Relaxed structures from a DFT study of Cu on W's site in free-standing monolayer 2H-WSe2

They can include metastable forms and reference structures, such as a clean host or a free molecule. Learned potentials proposed many of the starting structures, and made any amorphous part.

A slab (CuSe72W35, charge -1, net moment 4 μB), relaxed in HSE06:
108
Lattice="19.7233 0 0 -9.8616 17.0809 0 0 0 19" pbc="T T F"
Se 8.072 16.047 7.735
Se 6.518 13.235 7.808
Se 3.256 13.267 7.845
Se 4.86 16.108 7.808
Se 3.273 1.89 7.941
Se 6.568 1.898 7.892
Se 9.856 1.899 7.868
Se 13.146 1.899 7.852
Se 16.466 1.904 7.866
Se 4.928 4.739 7.892
Se 8.215 4.743 7.875
Se 11.506 4.746 7.863
Se -1.631 4.786 7.859
Se 1.648 4.765 7.888
Se 14.799 4.75 7.86
Se -3.284 7.6 7.865
Se 0.003 7.6 7.879
Se 3.286 7.591 7.875
Se 6.573 7.585 7.868
Se 9.863 7.591 7.863
Se 13.151 7.593 7.86
Se -4.921 10.436 7.865
Se -1.643 10.439 7.865
Se 1.634 10.432 7.862
Se 4.915 10.42 7.854
Se 8.217 10.435 7.852
Se 11.514 10.441 7.86
Se -6.532 13.275 7.859
Se -3.278 13.283 7.879
Se -0.01 13.279 7.862
Se 9.882 13.307 7.866
Se -4.911 16.125 7.887
Se -1.645 16.131 7.875
Se 1.62 16.127 7.854
Se -0.003 1.904 7.977
Se -8.214 16.126 7.977
W 8.14 14.195 9.448
W 6.502 17.033 9.448
W 9.861 -0.001 9.529
W 8.223 2.847 9.539
W 11.507 2.845 9.521
W 14.792 2.845 9.511
W -3.284 5.71 9.529
W 6.578 5.698 9.539
W 9.865 5.695 9.526
W 13.153 5.696 9.521
W -4.931 8.54 9.524
W 1.646 8.55 9.536
W 4.93 8.54 9.529
W 8.218 8.543 9.521
W 11.509 8.542 9.521
W -1.645 8.55 9.532
W -6.559 11.382 9.529
W -3.279 11.381 9.532
W -0.002 11.386 9.528
W 3.277 11.38 9.518
W 6.555 11.372 9.508
W 9.86 11.387 9.51
W -1.634 14.231 9.535
W 1.632 14.229 9.518
W 4.905 14.219 9.487
W 3.265 17.071 9.508
W -1.66 2.948 9.553
W 1.663 2.932 9.592
W 4.939 2.852 9.566
W 0.001 5.716 9.551
W 3.291 5.713 9.551
W -8.139 14.169 9.553
W -4.911 14.224 9.551
W -6.491 17.054 9.592
W -3.269 17.074 9.551
Cu 0.389 0.225 9.71
Se 8.243 16.146 11.021
Se 16.442 1.852 11.141
Se 9.825 13.313 11.141
Se 3.298 1.904 11.231
Se 6.593 1.898 11.212
Se 9.874 1.898 11.191
Se 13.155 1.89 11.173
Se 11.511 4.744 11.182
Se 14.793 4.737 11.179
Se -1.657 4.803 11.23
Se 1.654 4.812 11.241
Se 4.941 4.76 11.212
Se 8.228 4.75 11.195
Se -3.293 7.602 11.191
Se -0.001 7.617 11.201
Se 3.293 7.613 11.203
Se 6.581 7.602 11.191
Se 9.864 7.597 11.182
Se 13.148 7.591 11.184
Se -4.925 10.428 11.191
Se -1.64 10.44 11.196
Se 1.644 10.447 11.192
Se 4.925 10.441 11.182
Se 8.215 10.447 11.173
Se 11.499 10.443 11.179
Se -6.53 13.244 11.229
Se -3.265 13.271 11.201
Se 0.007 13.281 11.192
Se 3.282 13.282 11.171
Se 6.549 13.28 11.158
Se -4.868 16.107 11.241
Se -1.622 16.126 11.202
Se 1.643 16.125 11.182
Se 4.914 16.112 11.158
Se -0.009 2.027 11.265
Se -8.111 16.059 11.265

A slab (CuSe72W35, charge -1, net moment 2 μB), relaxed in HSE06:
108
Lattice="19.7233 0 0 -9.8616 17.0809 0 0 0 19" pbc="T T F"
Se 8.07 16.043 7.721
Se 13.147 1.899 7.846
Se 4.913 10.419 7.843
Se 8.215 10.43 7.84
Se 11.516 10.437 7.849
Se 6.515 13.231 7.795
Se 3.255 13.267 7.834
Se 9.881 13.298 7.844
Se 1.62 16.127 7.846
Se 4.86 16.11 7.8
Se 3.269 1.89 7.945
Se 6.566 1.898 7.888
Se 9.856 1.899 7.862
Se 16.469 1.907 7.862
Se 4.927 4.738 7.888
Se 8.215 4.741 7.869
Se 11.507 4.745 7.856
Se 14.8 4.748 7.855
Se -1.63 4.784 7.861
Se 1.649 4.77 7.884
Se -3.284 7.6 7.859
Se 0.003 7.601 7.873
Se 3.286 7.592 7.868
Se 6.572 7.583 7.86
Se 9.864 7.588 7.854
Se 13.152 7.59 7.852
Se -4.921 10.435 7.857
Se -1.643 10.439 7.858
Se 1.633 10.433 7.854
Se -6.531 13.274 7.851
Se -3.278 13.284 7.871
Se -0.01 13.28 7.854
Se -4.91 16.126 7.881
Se -1.645 16.131 7.868
Se 0.002 1.912 7.98
Se -8.224 16.132 7.992
W 8.145 14.193 9.427
W 6.507 17.032 9.44
W 9.863 -0.001 9.522
W 8.224 2.847 9.534
W 11.508 2.845 9.515
W 14.793 2.842 9.506
W -3.285 5.711 9.524
W 0.003 5.721 9.548
W 3.292 5.717 9.547
W 6.578 5.697 9.533
W 9.865 5.694 9.519
W 13.153 5.695 9.515
W -4.931 8.54 9.517
W 4.931 8.542 9.521
W 8.218 8.541 9.511
W 11.509 8.541 9.512
W -1.645 8.552 9.526
W 1.646 8.552 9.529
W -6.559 11.381 9.519
W -3.28 11.381 9.525
W -0.002 11.387 9.521
W 3.277 11.381 9.508
W 6.554 11.37 9.496
W 9.859 11.385 9.496
W -8.15 14.159 9.538
W -4.91 14.225 9.544
W -1.634 14.231 9.528
W 1.633 14.229 9.509
W 4.904 14.218 9.476
W -3.268 17.073 9.546
W 3.264 17.071 9.5
W -1.663 2.944 9.556
W 1.661 2.946 9.596
W 4.94 2.852 9.564
W -6.485 17.048 9.594
Cu 0.42 0.261 9.719
Se 8.26 16.149 10.991
Se 16.442 1.85 11.14
Se 6.553 13.282 11.141
Se 9.822 13.309 11.127
Se 4.916 16.11 11.147
Se 3.298 1.904 11.229
Se 6.594 1.898 11.208
Se 9.875 1.897 11.185
Se 13.155 1.888 11.167
Se 11.512 4.743 11.175
Se 14.793 4.736 11.174
Se -1.658 4.807 11.224
Se 1.657 4.825 11.242
Se 4.942 4.762 11.208
Se 8.229 4.75 11.189
Se -3.294 7.604 11.185
Se -0.001 7.623 11.196
Se 3.295 7.618 11.196
Se 6.582 7.603 11.183
Se 9.864 7.597 11.174
Se 13.147 7.591 11.176
Se -4.926 10.429 11.183
Se -1.64 10.442 11.189
Se 1.645 10.449 11.184
Se 4.926 10.443 11.173
Se 8.215 10.446 11.162
Se 11.497 10.442 11.168
Se -6.536 13.246 11.218
Se -3.266 13.27 11.193
Se 0.008 13.281 11.184
Se 3.284 13.282 11.161
Se -4.862 16.103 11.239
Se -1.62 16.126 11.196
Se 1.645 16.124 11.175
Se -0.005 2.057 11.279
Se -8.102 16.055 11.268

A slab (CuSe72W35, charge -1, net moment 2 μB), relaxed in HSE06:
108
Lattice="19.7233 0 0 -9.8616 17.0809 0 0 0 19" pbc="T T F"
Se 8.064 16.043 7.71
Se 13.144 1.899 7.838
Se 14.8 4.751 7.849
Se 13.151 7.592 7.848
Se 1.632 10.431 7.849
Se 4.913 10.417 7.839
Se 8.217 10.433 7.838
Se 11.515 10.441 7.849
Se 6.514 13.23 7.787
Se -0.012 13.279 7.849
Se 3.253 13.265 7.828
Se 1.617 16.127 7.839
Se 4.853 16.107 7.787
Se 6.562 1.898 7.888
Se 9.853 1.9 7.856
Se 16.469 1.906 7.854
Se 4.925 4.734 7.888
Se 8.212 4.741 7.866
Se 11.505 4.746 7.851
Se -1.631 4.79 7.852
Se 1.645 4.762 7.885
Se -3.285 7.601 7.854
Se 0.003 7.598 7.87
Se 3.285 7.588 7.865
Se 6.572 7.583 7.856
Se 9.863 7.59 7.851
Se -4.922 10.435 7.854
Se -1.644 10.438 7.853
Se -6.528 13.273 7.852
Se -3.28 13.284 7.87
Se 9.886 13.309 7.854
Se -4.915 16.125 7.885
Se -1.647 16.131 7.865
Se -0.009 1.875 8.019
Se 3.263 1.884 7.957
Se -8.241 16.135 8.017
W 8.131 14.193 9.428
W 6.496 17.026 9.428
W 9.861 -0.001 9.516
W 8.222 2.846 9.53
W 11.506 2.845 9.508
W 14.791 2.844 9.497
W -1.664 2.956 9.55
W -3.285 5.711 9.519
W 0.001 5.718 9.547
W 3.289 5.714 9.545
W 6.576 5.697 9.53
W 9.864 5.695 9.515
W 13.152 5.695 9.509
W -4.931 8.54 9.514
W 4.93 8.54 9.516
W 8.217 8.542 9.508
W 11.509 8.542 9.509
W -1.646 8.551 9.522
W 1.646 8.551 9.525
W -6.558 11.381 9.519
W -3.279 11.379 9.522
W -0.002 11.386 9.515
W 3.276 11.379 9.502
W 6.553 11.372 9.491
W 9.859 11.387 9.497
W -8.133 14.162 9.549
W -4.909 14.222 9.547
W -1.633 14.23 9.525
W 1.631 14.228 9.502
W 4.904 14.218 9.468
W -3.268 17.072 9.545
W 3.264 17.07 9.491
W 1.658 2.947 9.608
W 4.938 2.851 9.567
W -6.48 17.043 9.608
Cu 0.413 0.237 9.756
Se 8.248 16.149 10.993
Se 16.441 1.845 11.125
Se 6.546 13.281 11.141
Se 9.818 13.316 11.124
Se 4.913 16.109 11.141
Se 3.299 1.904 11.238
Se 6.596 1.897 11.207
Se 9.875 1.898 11.18
Se 13.155 1.889 11.159
Se 11.511 4.743 11.17
Se 14.792 4.735 11.167
Se -1.66 4.809 11.226
Se 1.655 4.829 11.246
Se 4.941 4.764 11.207
Se 8.228 4.75 11.185
Se -3.294 7.603 11.18
Se -0.002 7.623 11.192
Se 3.294 7.618 11.192
Se 6.581 7.603 11.18
Se 9.863 7.597 11.17
Se 13.146 7.59 11.172
Se -4.924 10.426 11.18
Se -1.639 10.441 11.185
Se 1.644 10.449 11.179
Se 4.925 10.443 11.168
Se 8.213 10.448 11.159
Se 11.496 10.443 11.167
Se -6.527 13.238 11.226
Se -3.261 13.267 11.192
Se 0.01 13.28 11.179
Se 3.283 13.282 11.153
Se -4.851 16.099 11.246
Se -1.617 16.125 11.192
Se 1.645 16.125 11.168
Se -0.01 2.059 11.29
Se -8.083 16.043 11.289

A slab (CuSe72W35, charge -2, net moment 3 μB), relaxed in r2SCAN+rVV10:
108
Lattice="19.7951 0 0 -9.8975 17.143 0 0 0 19" pbc="T T F"
Se 8.121 16.105 7.682
Se 13.202 1.903 7.83
Se -1.631 4.818 7.844
Se 11.551 4.756 7.844
Se 14.862 4.762 7.841
Se -3.295 7.633 7.846
Se 6.591 7.604 7.849
Se 9.899 7.608 7.838
Se 13.204 7.613 7.838
Se -4.941 10.478 7.84
Se -1.65 10.483 7.845
Se 1.639 10.475 7.841
Se 4.934 10.46 7.825
Se 8.242 10.457 7.824
Se 11.562 10.465 7.836
Se -6.573 13.33 7.845
Se -0.013 13.332 7.84
Se 3.272 13.316 7.816
Se 6.564 13.29 7.78
Se 9.927 13.306 7.799
Se 1.628 16.186 7.833
Se 4.882 16.166 7.77
Se 6.577 1.902 7.884
Se 9.889 1.902 7.85
Se 16.549 1.909 7.853
Se 4.935 4.746 7.884
Se 1.65 4.785 7.885
Se 8.24 4.752 7.859
Se 0.004 7.634 7.863
Se 3.296 7.62 7.858
Se -3.301 13.337 7.862
Se -4.956 16.189 7.878
Se -1.661 16.191 7.86
Se -0.01 1.911 8.012
Se 3.26 1.887 7.956
Se -8.318 16.194 8.025
W 8.243 14.224 9.403
W 6.553 17.066 9.406
W 11.553 2.849 9.503
W 14.856 2.848 9.492
W 8.25 2.851 9.527
W -3.292 5.738 9.514
W 3.301 5.743 9.544
W 6.596 5.712 9.526
W 9.9 5.709 9.509
W 13.207 5.71 9.503
W 0 5.752 9.548
W -4.949 8.576 9.506
W -1.651 8.59 9.517
W 1.652 8.59 9.521
W 4.948 8.578 9.51
W 8.248 8.562 9.498
W 11.552 8.561 9.5
W -6.58 11.425 9.507
W -3.296 11.424 9.514
W -0.003 11.434 9.51
W 3.294 11.424 9.495
W 6.577 11.416 9.479
W 9.894 11.418 9.481
W 11.563 14.181 9.528
W -4.94 14.281 9.54
W -1.644 14.282 9.519
W 1.642 14.279 9.496
W 4.93 14.277 9.454
W -3.293 17.132 9.542
W -0.001 17.139 9.512
W 3.288 17.129 9.485
W 4.946 2.857 9.567
W -1.666 2.992 9.558
W 1.656 2.965 9.614
W -6.537 17.095 9.605
Cu 0.471 0.321 9.776
Se 8.373 16.244 10.917
Se 16.517 1.836 11.117
Se 8.241 10.476 11.147
Se 3.307 13.335 11.147
Se 6.604 13.347 11.113
Se 9.852 13.319 11.139
Se 4.956 16.168 11.132
Se 3.301 1.904 11.241
Se 6.613 1.901 11.207
Se 9.913 1.9 11.178
Se 13.212 1.891 11.156
Se 14.853 4.747 11.165
Se -1.668 4.848 11.236
Se 4.955 4.778 11.209
Se 8.257 4.763 11.182
Se 11.557 4.755 11.166
Se 1.662 4.859 11.249
Se -3.308 7.639 11.177
Se 6.603 7.628 11.174
Se 9.9 7.619 11.165
Se 13.198 7.613 11.166
Se -0.001 7.664 11.194
Se 3.308 7.655 11.192
Se -4.948 10.47 11.176
Se -1.647 10.487 11.182
Se 1.653 10.496 11.176
Se 4.95 10.49 11.165
Se 11.54 10.471 11.156
Se -6.582 13.297 11.208
Se -3.285 13.319 11.187
Se 0.01 13.334 11.177
Se -4.892 16.159 11.243
Se -1.63 16.183 11.19
Se 1.658 16.182 11.163
Se -0.016 2.11 11.318
Se -8.151 16.093 11.284

A slab (CuSe72W35, charge -2, net moment 1 μB), relaxed in r2SCAN+rVV10:
108
Lattice="19.7951 0 0 -9.8975 17.143 0 0 0 19" pbc="T T F"
Se 8.122 16.111 7.687
Se 13.193 1.904 7.83
Se 16.53 1.916 7.839
Se -1.632 4.811 7.843
Se 11.547 4.76 7.846
Se 14.857 4.767 7.842
Se -3.295 7.631 7.847
Se 9.898 7.613 7.845
Se 13.201 7.617 7.842
Se -4.94 10.477 7.845
Se -1.649 10.48 7.848
Se 1.64 10.473 7.844
Se 4.934 10.46 7.832
Se 8.244 10.464 7.831
Se 11.559 10.472 7.843
Se -0.011 13.329 7.843
Se 3.272 13.316 7.82
Se 6.56 13.288 7.784
Se 9.928 13.324 7.818
Se 1.627 16.184 7.833
Se 4.882 16.169 7.775
Se 6.578 1.902 7.888
Se 9.887 1.903 7.853
Se 4.937 4.746 7.888
Se 1.65 4.779 7.884
Se 8.239 4.755 7.863
Se 0.004 7.629 7.866
Se 3.297 7.618 7.862
Se 6.592 7.607 7.854
Se -6.567 13.331 7.851
Se -3.297 13.335 7.866
Se -4.945 16.187 7.882
Se -1.657 16.189 7.862
Se -0.012 1.894 8.019
Se 3.262 1.885 7.963
Se -8.297 16.197 8.024
W 8.224 14.244 9.409
W 6.552 17.088 9.406
W 14.849 2.848 9.49
W 8.25 2.853 9.531
W 11.55 2.852 9.505
W -1.689 2.975 9.547
W -3.291 5.735 9.514
W 0.002 5.743 9.548
W 3.299 5.739 9.547
W 6.596 5.714 9.531
W 9.899 5.712 9.513
W 13.203 5.713 9.506
W -4.948 8.575 9.509
W -1.652 8.586 9.519
W 1.652 8.587 9.524
W 4.947 8.577 9.516
W 8.247 8.568 9.505
W 11.551 8.567 9.505
W -6.578 11.426 9.513
W -3.293 11.422 9.518
W -0.001 11.431 9.513
W 3.292 11.424 9.5
W 6.577 11.418 9.486
W 9.892 11.425 9.49
W 11.581 14.188 9.543
W -4.932 14.28 9.545
W -1.64 14.281 9.523
W 1.642 14.279 9.499
W 4.929 14.277 9.458
W -3.286 17.131 9.546
W 0.001 17.139 9.515
W 3.283 17.129 9.486
W 4.948 2.857 9.571
W 1.653 2.964 9.616
W -6.522 17.09 9.612
Cu 0.502 0.312 9.777
Se 8.373 16.261 10.913
Se 16.502 1.844 11.123
Se 6.599 13.349 11.122
Se 9.85 13.336 11.142
Se 4.957 16.174 11.13
Se 3.301 1.905 11.243
Se 6.616 1.901 11.211
Se 9.912 1.901 11.18
Se 13.207 1.892 11.156
Se 14.85 4.747 11.164
Se -1.667 4.829 11.231
Se 4.955 4.779 11.212
Se 8.257 4.765 11.187
Se 11.556 4.757 11.169
Se -3.306 7.633 11.179
Se 6.603 7.63 11.18
Se 9.9 7.622 11.17
Se 13.197 7.616 11.17
Se -0.003 7.656 11.194
Se 3.307 7.651 11.195
Se -4.945 10.468 11.18
Se -1.645 10.483 11.185
Se 1.653 10.493 11.18
Se 4.948 10.489 11.17
Se 8.241 10.481 11.156
Se 11.54 10.477 11.163
Se -6.569 13.293 11.218
Se -3.278 13.316 11.191
Se 0.012 13.331 11.18
Se 3.307 13.336 11.151
Se -1.624 16.181 11.194
Se 1.659 16.182 11.167
Se -0.017 2.09 11.313
Se 1.66 4.854 11.253
Se -8.126 16.09 11.299
Se -4.878 16.156 11.251

A slab (CuSe72W35, charge -2, net moment 1 μB), relaxed in HSE06:
108
Lattice="19.7233 0 0 -9.8616 17.0809 0 0 0 19" pbc="T T F"
Se 8.098 16.054 7.728
Se 9.854 1.896 7.849
Se 13.148 1.895 7.832
Se 11.507 4.741 7.845
Se 14.804 4.745 7.841
Se -1.631 4.803 7.834
Se -3.286 7.605 7.844
Se 6.569 7.58 7.85
Se 9.862 7.583 7.842
Se 13.153 7.587 7.84
Se -4.924 10.437 7.84
Se -1.644 10.443 7.843
Se 1.634 10.437 7.841
Se 4.916 10.423 7.83
Se 8.212 10.424 7.833
Se 11.516 10.43 7.842
Se 6.54 13.242 7.798
Se -6.55 13.279 7.847
Se -0.01 13.281 7.84
Se 3.262 13.268 7.823
Se 9.883 13.266 7.819
Se 1.621 16.124 7.834
Se 4.862 16.106 7.784
Se 3.254 1.88 7.942
Se 6.559 1.895 7.876
Se 16.475 1.892 7.855
Se 4.921 4.733 7.877
Se 8.211 4.737 7.858
Se 1.647 4.78 7.867
Se 0.003 7.609 7.858
Se 3.286 7.597 7.855
Se -3.285 13.283 7.858
Se -4.916 16.122 7.864
Se -1.648 16.129 7.856
Se -0.004 1.926 7.979
Se -8.244 16.13 7.985
W 8.201 14.176 9.429
W 6.518 17.004 9.428
W 8.22 2.841 9.52
W 11.507 2.84 9.501
W 14.795 2.838 9.49
W -1.671 2.979 9.537
W -3.282 5.717 9.508
W 0.002 5.73 9.534
W 3.289 5.722 9.533
W 6.572 5.692 9.521
W 9.864 5.689 9.506
W 13.156 5.69 9.501
W -4.931 8.544 9.503
W 4.929 8.546 9.508
W 8.217 8.532 9.5
W 11.509 8.531 9.5
W -1.646 8.557 9.511
W 1.646 8.558 9.515
W -6.555 11.379 9.506
W -3.283 11.38 9.51
W -0.003 11.39 9.506
W 3.279 11.381 9.496
W 6.55 11.371 9.486
W 9.857 11.377 9.489
W 11.526 14.138 9.53
W -4.913 14.228 9.53
W -1.636 14.228 9.514
W 1.633 14.225 9.496
W 4.906 14.224 9.466
W -3.274 17.069 9.532
W -0.001 17.076 9.508
W 3.267 17.066 9.486
W 4.932 2.847 9.551
W 1.652 2.968 9.586
W -6.493 17.022 9.581
Cu 0.463 0.299 9.704
Se 8.28 16.165 10.97
Se 16.45 1.837 11.114
Se 8.21 10.437 11.15
Se 3.288 13.283 11.148
Se 6.568 13.288 11.125
Se 9.822 13.274 11.145
Se 4.917 16.11 11.139
Se 3.284 1.893 11.208
Se 6.588 1.893 11.193
Se 9.873 1.893 11.17
Se 13.158 1.886 11.152
Se 8.225 4.745 11.174
Se 11.513 4.739 11.16
Se 14.798 4.731 11.157
Se -1.658 4.821 11.219
Se 1.653 4.838 11.233
Se 4.935 4.757 11.194
Se -3.295 7.608 11.169
Se -0.002 7.63 11.181
Se 3.294 7.622 11.182
Se 6.578 7.598 11.169
Se 9.864 7.59 11.162
Se 13.15 7.586 11.161
Se -4.927 10.43 11.17
Se -1.641 10.446 11.173
Se 4.927 10.446 11.164
Se 11.501 10.433 11.155
Se 1.644 10.453 11.17
Se -6.55 13.248 11.197
Se -3.271 13.269 11.178
Se 0.007 13.282 11.17
Se -8.116 16.044 11.249
Se -4.866 16.098 11.229
Se -1.623 16.122 11.18
Se 1.645 16.122 11.16
Se -0.01 2.079 11.272

A slab (CuSe72W35, charge +2, net moment 3 μB), relaxed in HSE06:
108
Lattice="19.7233 0 0 -9.8616 17.0809 0 0 0 19" pbc="T T F"
Se 6.573 1.897 7.836
Se 9.864 1.897 7.833
Se 13.154 1.898 7.837
Se 4.934 4.742 7.836
Se 8.219 4.738 7.84
Se 11.507 4.738 7.84
Se 14.793 4.742 7.837
Se -1.649 4.825 7.808
Se 1.653 4.825 7.808
Se -3.293 7.608 7.838
Se 0.002 7.625 7.838
Se 3.297 7.608 7.838
Se 6.578 7.582 7.834
Se 9.863 7.578 7.837
Se 13.149 7.582 7.834
Se -4.927 10.431 7.835
Se -1.641 10.448 7.835
Se 1.645 10.448 7.835
Se 4.931 10.431 7.835
Se 8.215 10.415 7.838
Se 11.512 10.415 7.837
Se 9.863 13.245 7.837
Se -6.546 13.255 7.817
Se -3.278 13.279 7.841
Se 0.003 13.287 7.834
Se 3.283 13.279 7.842
Se 6.55 13.255 7.817
Se -4.898 16.108 7.811
Se -1.639 16.133 7.841
Se 1.643 16.134 7.841
Se 4.902 16.109 7.813
Se 3.259 1.886 7.858
Se 16.468 1.885 7.859
Se 0.003 2.028 7.863
Se -8.21 16.098 7.899
Se 8.21 16.095 7.896
W 6.568 -0.001 9.501
W 9.864 0.009 9.502
W 13.159 0 9.502
Cu -0.011 0.153 9.496
W 4.929 2.844 9.5
W 8.22 2.838 9.502
W 11.506 2.838 9.502
W 14.798 2.845 9.501
W -1.651 2.982 9.499
W 1.657 2.983 9.499
W -3.29 5.707 9.501
W 0.002 5.726 9.5
W 3.293 5.707 9.501
W 6.572 5.69 9.501
W 9.863 5.686 9.502
W 13.155 5.69 9.502
W 4.943 8.539 9.502
W 8.218 8.522 9.502
W 11.509 8.523 9.502
W 14.785 8.539 9.502
W -1.647 8.558 9.502
W 1.651 8.558 9.502
W -6.566 11.374 9.501
W -3.286 11.381 9.502
W 0.002 11.394 9.502
W 3.29 11.381 9.502
W 6.57 11.374 9.502
W 9.864 11.355 9.502
W 8.188 14.134 9.501
W 11.539 14.134 9.501
W -4.927 14.232 9.501
W -1.636 14.233 9.502
W 1.64 14.233 9.502
W 4.932 14.232 9.502
W -6.5 17.025 9.499
W 6.505 17.025 9.501
Se 3.258 1.886 11.141
Se 16.469 1.886 11.142
Se 0.003 2.025 11.131
Se -8.211 16.099 11.1
Se 8.211 16.095 11.106
Se 6.572 1.897 11.165
Se 9.863 1.898 11.171
Se 13.155 1.898 11.166
Se 4.933 4.741 11.165
Se 8.219 4.738 11.164
Se 11.507 4.738 11.164
Se 14.794 4.742 11.166
Se -1.648 4.823 11.192
Se 1.652 4.823 11.192
Se -3.293 7.607 11.165
Se 0.002 7.624 11.165
Se 3.297 7.607 11.165
Se 6.578 7.582 11.17
Se 9.863 7.578 11.167
Se 13.149 7.582 11.17
Se -4.927 10.431 11.168
Se -1.641 10.448 11.169
Se 1.645 10.448 11.17
Se 4.931 10.43 11.169
Se 8.215 10.415 11.166
Se 11.512 10.415 11.166
Se 9.864 13.245 11.166
Se -6.546 13.256 11.185
Se -3.279 13.279 11.162
Se 0.002 13.288 11.17
Se 3.283 13.279 11.163
Se 6.551 13.256 11.187
Se -4.899 16.109 11.19
Se -1.64 16.134 11.162
Se 1.643 16.134 11.163
Se 4.903 16.109 11.191

A slab (CuSe72W35, charge +1, net moment 4 μB), relaxed in HSE06:
108
Lattice="19.7233 0 0 -9.8616 17.0809 0 0 0 19" pbc="T T F"
Se 3.308 1.912 7.842
Se 6.59 1.9 7.838
Se 9.872 1.897 7.834
Se 13.163 1.893 7.837
Se 8.229 4.743 7.837
Se 11.516 4.738 7.839
Se 14.804 4.735 7.837
Se -1.638 4.798 7.815
Se 1.659 4.805 7.814
Se 4.945 4.756 7.837
Se -3.289 7.601 7.839
Se 0.002 7.614 7.838
Se 3.294 7.605 7.834
Se 6.581 7.587 7.835
Se 9.869 7.583 7.837
Se 13.154 7.583 7.834
Se -4.932 10.437 7.837
Se -1.648 10.445 7.834
Se 1.637 10.442 7.835
Se 4.922 10.425 7.834
Se 8.215 10.42 7.837
Se 11.511 10.424 7.838
Se 6.53 13.242 7.814
Se -6.561 13.276 7.817
Se -3.29 13.286 7.842
Se -0.008 13.285 7.834
Se 3.269 13.272 7.838
Se 9.86 13.26 7.842
Se -4.917 16.124 7.818
Se -1.643 16.134 7.837
Se 1.635 16.129 7.839
Se 4.887 16.1 7.815
Se 16.482 1.871 7.865
Se 0.036 1.979 7.872
Se -8.246 16.148 7.914
Se 8.166 16.06 7.872
W 3.359 0.011 9.5
W 9.86 0.004 9.5
Cu 19.526 0.114 9.5
W 8.233 2.846 9.5
W 11.517 2.838 9.5
W 14.809 2.837 9.5
W -1.611 2.946 9.5
W 4.951 2.859 9.5
W 1.71 2.951 9.5
W -3.282 5.699 9.5
W 0.004 5.717 9.5
W 3.298 5.715 9.5
W 6.586 5.696 9.5
W 9.871 5.688 9.5
W 13.162 5.687 9.5
W 4.937 8.537 9.5
W 8.222 8.529 9.5
W 11.514 8.528 9.5
W 14.788 8.54 9.5
W -1.645 8.554 9.5
W 1.649 8.551 9.5
W -6.572 11.388 9.5
W -3.29 11.385 9.5
W -0.006 11.39 9.5
W 3.281 11.377 9.5
W 6.561 11.367 9.5
W 9.861 11.363 9.5
W 8.161 14.124 9.5
W -4.941 14.24 9.5
W -1.643 14.237 9.5
W 1.631 14.229 9.5
W 4.913 14.218 9.5
W 11.532 14.166 9.5
W 6.504 17.003 9.5
W -3.287 17.079 9.5
W 3.286 17.073 9.5
Se 16.482 1.871 11.135
Se 0.036 1.979 11.128
Se -8.246 16.148 11.087
Se 8.166 16.06 11.128
Se 3.308 1.912 11.158
Se 6.59 1.9 11.162
Se 9.872 1.897 11.166
Se 13.163 1.893 11.162
Se 8.229 4.743 11.163
Se 11.516 4.738 11.161
Se 14.804 4.735 11.163
Se -1.638 4.798 11.184
Se 1.659 4.805 11.186
Se 4.945 4.756 11.164
Se -3.289 7.601 11.161
Se 0.002 7.614 11.162
Se 3.294 7.605 11.166
Se 6.581 7.587 11.165
Se 9.869 7.583 11.163
Se 13.154 7.583 11.166
Se -4.932 10.437 11.163
Se -1.648 10.445 11.166
Se 1.637 10.442 11.165
Se 4.922 10.425 11.166
Se 8.215 10.42 11.164
Se 11.511 10.423 11.162
Se 6.53 13.242 11.186
Se -6.561 13.276 11.183
Se -3.29 13.286 11.158
Se -0.008 13.285 11.166
Se 3.269 13.272 11.162
Se 9.86 13.26 11.158
Se -4.917 16.124 11.183
Se -1.643 16.134 11.163
Se 1.635 16.129 11.161
Se 4.887 16.1 11.184
